Relaxed structures from a DFT study of an adlayer of SiH on Mo(110)

They can include metastable forms and reference structures, such as a clean host or a free molecule. Learned potentials proposed many of the starting structures, and made any amorphous part.

A slab (H16Mo64Si16), relaxed in rev-vdW-DF2 with the first 32 atoms held:
96
Lattice="10.9074 0 0 -3.6358 10.2836 0 0 0 25" pbc="T T F"
Mo 0 0 6
Mo 2.727 0 6
Mo 5.454 0 6
Mo 8.181 0 6
Mo -0.909 2.571 6
Mo 1.818 2.571 6
Mo 4.545 2.571 6
Mo 7.272 2.571 6
Mo -1.818 5.142 6
Mo 0.909 5.142 6
Mo 3.636 5.142 6
Mo 6.363 5.142 6
Mo -2.727 7.713 6
Mo 0 7.713 6
Mo 2.727 7.713 6
Mo 5.454 7.713 6
Mo 0.909 1.285 8.226
Mo 3.636 1.285 8.226
Mo 6.363 1.285 8.226
Mo 9.089 1.285 8.226
Mo 0 3.856 8.226
Mo 2.727 3.856 8.226
Mo 5.454 3.856 8.226
Mo 8.181 3.856 8.226
Mo -0.909 6.427 8.226
Mo 1.818 6.427 8.226
Mo 4.545 6.427 8.226
Mo 7.272 6.427 8.226
Mo -1.818 8.998 8.226
Mo 0.909 8.998 8.226
Mo 3.636 8.998 8.226
Mo 6.363 8.998 8.226
Mo 2.72 0.005 10.449
Mo 5.447 0.005 10.45
Mo 8.174 0.005 10.449
Mo 1.812 2.576 10.45
Mo 4.538 2.576 10.449
Mo 7.265 2.575 10.45
Mo 9.992 2.576 10.449
Mo 0.902 5.146 10.449
Mo 3.628 5.147 10.45
Mo 6.356 5.147 10.449
Mo 9.083 5.147 10.449
Mo 2.72 7.718 10.449
Mo 5.447 7.717 10.45
Mo 8.174 7.717 10.449
Mo 10.9 0.005 10.45
Mo -0.007 7.718 10.45
Mo 0.911 1.285 12.689
Mo 3.639 1.284 12.691
Mo 6.364 1.284 12.688
Mo 9.092 1.284 12.691
Mo 0.002 3.855 12.691
Mo 2.729 3.855 12.689
Mo 5.457 3.855 12.69
Mo 8.183 3.855 12.689
Mo -0.907 6.426 12.689
Mo 1.82 6.426 12.691
Mo 4.547 6.426 12.689
Mo 7.274 6.426 12.691
Mo -1.816 8.997 12.691
Mo 0.911 8.997 12.689
Mo 3.638 8.997 12.69
Mo 6.364 8.997 12.689
Si -0.466 2.258 14.581
Si 2.261 2.259 14.58
Si 4.988 2.259 14.581
Si 7.713 2.26 14.58
Si -1.376 4.83 14.58
Si 1.352 4.829 14.581
Si 4.077 4.831 14.58
Si 6.805 4.828 14.581
Si -2.284 7.4 14.581
Si 0.441 7.402 14.58
Si 3.169 7.4 14.581
Si 5.895 7.4 14.58
Si -3.196 9.972 14.58
Si -0.467 9.971 14.581
Si 2.26 9.971 14.58
Si 4.987 9.971 14.581
H -0.479 2.268 16.082
H 2.249 2.268 16.081
H 4.975 2.268 16.081
H 7.702 2.269 16.081
H -1.389 4.838 16.08
H 1.338 4.838 16.081
H 4.065 4.839 16.08
H 6.791 4.838 16.081
H -2.298 7.41 16.081
H 0.429 7.409 16.08
H 3.156 7.409 16.081
H 5.884 7.41 16.081
H -3.207 9.98 16.08
H -0.481 9.98 16.081
H 2.247 9.98 16.081
H 4.973 9.981 16.081

A slab (H17Mo64Si17), relaxed in rev-vdW-DF2 with the first 32 atoms held:
98
Lattice="10.9074 0 0 -3.6358 10.2836 0 0 0 25" pbc="T T F"
Mo 0 0 6
Mo 2.727 0 6
Mo 5.454 0 6
Mo 8.181 0 6
Mo -0.909 2.571 6
Mo 1.818 2.571 6
Mo 4.545 2.571 6
Mo 7.272 2.571 6
Mo -1.818 5.142 6
Mo 0.909 5.142 6
Mo 3.636 5.142 6
Mo 6.363 5.142 6
Mo -2.727 7.713 6
Mo 0 7.713 6
Mo 2.727 7.713 6
Mo 5.454 7.713 6
Mo 0.909 1.285 8.226
Mo 3.636 1.285 8.226
Mo 6.363 1.285 8.226
Mo 9.089 1.285 8.226
Mo 0 3.856 8.226
Mo 2.727 3.856 8.226
Mo 5.454 3.856 8.226
Mo 8.181 3.856 8.226
Mo -0.909 6.427 8.226
Mo 1.818 6.427 8.226
Mo 4.545 6.427 8.226
Mo 7.272 6.427 8.226
Mo -1.818 8.998 8.226
Mo 0.909 8.998 8.226
Mo 3.636 8.998 8.226
Mo 6.363 8.998 8.226
Mo 9.999 2.566 10.44
Mo 0.944 5.129 10.395
Mo 3.662 5.123 10.414
Mo -1.784 5.153 10.416
Mo -0.027 7.728 10.421
Mo 2.744 7.701 10.401
Mo 5.458 7.718 10.427
Mo 1.792 10.28 10.416
Mo 4.56 10.276 10.437
Mo 2.696 0.006 10.526
Mo 1.847 2.535 10.481
Mo 7.287 2.549 10.468
Mo 4.535 2.562 10.488
Mo 6.384 5.139 10.491
Mo 8.167 7.721 10.498
Mo 7.274 10.272 10.507
Mo 0.786 9.048 12.514
Mo 6.236 1.209 12.595
Mo 0.078 3.889 12.619
Mo 2.8 3.902 12.617
Mo 4.557 6.393 12.627
Mo -0.883 6.509 12.56
Mo 1.779 6.502 12.582
Mo 3.562 9.004 12.608
Mo 0.871 1.259 12.654
Mo 5.533 3.734 12.747
Mo 8.29 3.983 12.677
Mo 7.319 6.398 12.71
Mo 6.349 8.916 12.683
Mo 8.991 1.301 12.78
Mo 3.561 1.262 13.443
Mo -1.833 8.992 13.474
Si 7.21 2.659 14.444
Si 1.591 2.911 14.504
Si 9.792 2.947 14.53
Si 0.456 5.507 14.484
Si 3.069 5.607 14.503
Si 4.864 7.961 14.509
Si 2.11 8.189 14.495
Si 7.526 0.124 14.608
Si 10.37 0.211 14.565
Si 5.789 5.42 14.622
Si 4.14 3.23 14.795
Si 8.334 5.299 14.908
Si 7.38 7.919 14.897
Si 0.119 9.445 14.968
Si 1.797 0.584 15.101
Si 5.313 0.939 15.135
Si -1.225 7.186 15.1
H 7.334 2.722 15.937
H 2.364 7.892 15.947
H 9.869 2.884 16.027
H 1.517 3.167 15.983
H 0.636 5.248 15.954
H 3.109 5.716 15.993
H 4.695 7.884 15.993
H 7.938 0.052 16.052
H 10.196 0.149 16.056
H 5.516 5.546 16.088
H 7.733 4.822 16.213
H 4.045 3.522 16.26
H 7.068 7.972 16.366
H 5.41 1.456 16.547
H -0.717 7.306 16.512
H 0.063 9.434 16.478
H 1.716 0.71 16.591

A slab (H17Mo64Si17), relaxed in rev-vdW-DF2 with the first 32 atoms held:
98
Lattice="10.9074 0 0 -3.6358 10.2836 0 0 0 25" pbc="T T F"
Mo 0 0 6
Mo 2.727 0 6
Mo 5.454 0 6
Mo 8.181 0 6
Mo -0.909 2.571 6
Mo 1.818 2.571 6
Mo 4.545 2.571 6
Mo 7.272 2.571 6
Mo -1.818 5.142 6
Mo 0.909 5.142 6
Mo 3.636 5.142 6
Mo 6.363 5.142 6
Mo -2.727 7.713 6
Mo 0 7.713 6
Mo 2.727 7.713 6
Mo 5.454 7.713 6
Mo 0.909 1.285 8.226
Mo 3.636 1.285 8.226
Mo 6.363 1.285 8.226
Mo 9.089 1.285 8.226
Mo 0 3.856 8.226
Mo 2.727 3.856 8.226
Mo 5.454 3.856 8.226
Mo 8.181 3.856 8.226
Mo -0.909 6.427 8.226
Mo 1.818 6.427 8.226
Mo 4.545 6.427 8.226
Mo 7.272 6.427 8.226
Mo -1.818 8.998 8.226
Mo 0.909 8.998 8.226
Mo 3.636 8.998 8.226
Mo 6.363 8.998 8.226
Mo 0.01 0.006 10.413
Mo 2.744 0.025 10.423
Mo 1.877 2.554 10.433
Mo 9.05 5.176 10.447
Mo 2.723 7.686 10.424
Mo 8.165 7.721 10.42
Mo 8.193 0.004 10.458
Mo 4.563 2.54 10.491
Mo -0.895 2.591 10.458
Mo 7.266 2.565 10.475
Mo 0.888 5.139 10.464
Mo 3.616 5.134 10.478
Mo 6.38 5.123 10.46
Mo 0.017 7.707 10.473
Mo 5.451 7.693 10.466
Mo 1.814 10.263 10.51
Mo 0.022 3.852 12.547
Mo 0.956 1.298 12.607
Mo 4.454 6.448 12.635
Mo -1.744 9.017 12.578
Mo 0.924 8.975 12.617
Mo 9.118 1.281 12.706
Mo 2.661 3.848 12.672
Mo 8.272 3.828 12.747
Mo 5.414 3.91 12.696
Mo -0.979 6.439 12.654
Mo 7.216 6.453 12.736
Mo 3.617 8.932 12.7
Mo 6.418 9.072 12.688
Mo 6.406 1.274 12.788
Mo 1.714 6.432 12.823
Mo 3.688 1.232 12.906
Si 5.249 7.918 14.526
Si 8.065 8.026 14.507
Si 7.789 0.16 14.577
Si 10.658 0.381 14.566
Si 6.809 3.012 14.589
Si 4.113 3.087 14.633
Si 8.63 5.389 14.638
Si 5.722 5.495 14.595
Si 1.594 2.489 14.665
Si 2.552 7.882 14.732
Si -0.786 9.818 14.745
Si 9.461 2.768 14.791
Si 2.202 5.003 14.847
Si 0.067 6.213 14.892
Si 5.18 0.79 15.012
H 2.05 0.086 15.905
Si 0.158 4.074 15.913
H 3.359 7.326 15.893
H 2.099 2.026 16.014
H 8.063 7.976 16.007
H 5.482 8.061 16.001
Si 1.003 9.041 16.004
H 7.953 0.16 16.067
H 10.629 0.295 16.064
H 8.767 2.35 16.077
H 6.774 3.238 16.062
H 4.072 3.472 16.074
H 5.72 5.42 16.091
H 8.311 5.425 16.107
H 0.035 7.088 16.136
H 5.286 1.694 16.219
H 2.864 5.288 16.164
H 0.24 3.962 17.41
H 0.944 9.004 17.507

A slab (H17Mo64Si17), relaxed in rev-vdW-DF2 with the first 32 atoms held:
98
Lattice="10.9074 0 0 -3.6358 10.2836 0 0 0 25" pbc="T T F"
Mo 0 0 6
Mo 2.727 0 6
Mo 5.454 0 6
Mo 8.181 0 6
Mo -0.909 2.571 6
Mo 1.818 2.571 6
Mo 4.545 2.571 6
Mo 7.272 2.571 6
Mo -1.818 5.142 6
Mo 0.909 5.142 6
Mo 3.636 5.142 6
Mo 6.363 5.142 6
Mo -2.727 7.713 6
Mo 0 7.713 6
Mo 2.727 7.713 6
Mo 5.454 7.713 6
Mo 0.909 1.285 8.226
Mo 3.636 1.285 8.226
Mo 6.363 1.285 8.226
Mo 9.089 1.285 8.226
Mo 0 3.856 8.226
Mo 2.727 3.856 8.226
Mo 5.454 3.856 8.226
Mo 8.181 3.856 8.226
Mo -0.909 6.427 8.226
Mo 1.818 6.427 8.226
Mo 4.545 6.427 8.226
Mo 7.272 6.427 8.226
Mo -1.818 8.998 8.226
Mo 0.909 8.998 8.226
Mo 3.636 8.998 8.226
Mo 6.363 8.998 8.226
Mo 0.013 0.005 10.441
Mo 5.425 0.02 10.433
Mo 7.256 2.537 10.422
Mo 3.636 5.128 10.441
Mo 0.027 7.738 10.421
Mo 2.763 7.694 10.403
Mo 5.485 7.69 10.425
Mo 4.575 10.256 10.403
Mo 2.701 0.026 10.494
Mo -0.897 2.561 10.45
Mo 1.815 2.573 10.51
Mo 4.511 2.586 10.494
Mo -1.789 5.122 10.464
Mo 0.922 5.134 10.45
Mo 6.368 5.123 10.492
Mo -2.707 7.714 10.491
Mo 6.284 1.266 12.548
Mo 0.901 9.079 12.548
Mo 9.033 1.25 12.626
Mo 4.59 6.436 12.636
Mo 1.833 6.493 12.626
Mo 3.567 9.047 12.583
Mo 6.37 8.953 12.637
Mo 0.925 1.216 12.69
Mo 8.118 3.737 12.656
Mo 2.796 3.864 12.69
Mo -0.817 6.527 12.657
Mo 5.486 3.807 12.759
Mo -0.024 3.873 12.817
Mo 7.395 6.34 12.781
Mo -1.761 8.985 12.756
Mo 3.699 1.241 13.534
Si 10.339 0.227 14.528
Si 7.605 0.321 14.518
Si 8.982 5.218 14.457
Si 3.233 5.603 14.527
Si 2.233 8.148 14.517
Si 4.895 8.108 14.475
Si 9.506 2.696 14.578
Si 1.512 2.786 14.582
Si 0.628 5.563 14.577
Si 5.909 5.612 14.657
Si 7.586 7.984 14.657
Si 1.9 0.286 14.918
Si 3.996 3.256 14.919
Si 6.945 3.309 14.908
Si -0.807 7.778 14.908
Si 5.608 1.447 15.184
Si 0.506 9.657 15.184
H 7.974 0.159 15.968
H 10.177 0.18 16.016
H 9.034 5.183 15.951
H 3.223 5.771 16.015
H 2.506 7.854 15.968
H 4.923 8.088 15.967
H 9.605 2.661 16.075
H 1.365 2.889 16.074
H 0.692 5.486 16.074
H 5.734 5.895 16.116
H 7.261 8.053 16.116
H 7.136 4.082 16.195
H -1.467 7.337 16.196
H 1.622 0.251 16.394
H 3.939 3.529 16.395
H 5.594 1.243 16.677
H 0.7 9.736 16.677

A slab (H17Mo64Si17), relaxed in rev-vdW-DF2 with the first 32 atoms held:
98
Lattice="10.9074 0 0 -3.6358 10.2836 0 0 0 25" pbc="T T F"
Mo 0 0 6
Mo 2.727 0 6
Mo 5.454 0 6
Mo 8.181 0 6
Mo -0.909 2.571 6
Mo 1.818 2.571 6
Mo 4.545 2.571 6
Mo 7.272 2.571 6
Mo -1.818 5.142 6
Mo 0.909 5.142 6
Mo 3.636 5.142 6
Mo 6.363 5.142 6
Mo -2.727 7.713 6
Mo 0 7.713 6
Mo 2.727 7.713 6
Mo 5.454 7.713 6
Mo 0.909 1.285 8.226
Mo 3.636 1.285 8.226
Mo 6.363 1.285 8.226
Mo 9.089 1.285 8.226
Mo 0 3.856 8.226
Mo 2.727 3.856 8.226
Mo 5.454 3.856 8.226
Mo 8.181 3.856 8.226
Mo -0.909 6.427 8.226
Mo 1.818 6.427 8.226
Mo 4.545 6.427 8.226
Mo 7.272 6.427 8.226
Mo -1.818 8.998 8.226
Mo 0.909 8.998 8.226
Mo 3.636 8.998 8.226
Mo 6.363 8.998 8.226
Mo 5.43 0.021 10.421
Mo 7.273 2.535 10.416
Mo -0.905 2.573 10.44
Mo 0.922 5.13 10.437
Mo 3.632 5.136 10.427
Mo -0.005 7.738 10.417
Mo 2.743 7.7 10.402
Mo 5.48 7.694 10.415
Mo 4.569 10.255 10.395
Mo 2.711 0.028 10.525
Mo 1.829 2.572 10.507
Mo 4.532 2.582 10.497
Mo -1.794 5.135 10.466
Mo 6.371 5.122 10.491
Mo -2.723 7.724 10.489
Mo -3.593 10.269 10.481
Mo 0.82 9.095 12.514
Mo 6.295 1.235 12.56
Mo 9.085 1.201 12.619
Mo 4.582 6.426 12.627
Mo 1.787 6.495 12.608
Mo -0.881 6.569 12.596
Mo 6.344 8.913 12.617
Mo 3.552 9.011 12.582
Mo 0.92 1.329 12.654
Mo 8.099 3.713 12.676
Mo 5.497 3.821 12.709
Mo 2.8 3.896 12.683
Mo 7.412 6.392 12.747
Mo -0.046 3.942 12.779
Mo -1.82 9.074 13.443
Mo 3.636 1.3 13.474
Si 8.985 5.171 14.447
Si 10.51 0.099 14.504
Si 7.685 0.305 14.485
Si 9.576 2.641 14.53
Si 3.205 5.615 14.511
Si 2.072 8.136 14.494
Si 4.827 8.091 14.502
Si 1.441 3.005 14.564
Si 5.908 5.587 14.622
Si 0.574 5.718 14.609
Si 7.426 7.874 14.795
Si 6.872 3.229 14.906
Si 4.083 3.256 14.896
Si 0.225 9.593 14.97
Si 1.866 0.68 15.101
Si 5.541 1.33 15.1
Si -0.929 7.531 15.136
H 8.965 5.031 15.939
H 2.441 7.997 15.945
H 10.245 0.084 15.983
H 7.989 0.219 15.955
H 9.659 2.587 16.026
H 3.219 5.8 15.995
H 4.737 8.016 15.991
H 1.441 3.19 16.055
H 0.78 5.345 16.051
H 5.7 5.804 16.088
H 7.121 3.953 16.213
H 7.118 7.865 16.259
H 3.93 3.531 16.365
H 5.598 0.812 16.513
H -1.394 7.266 16.546
H 0.215 9.653 16.48
H 1.721 0.716 16.591
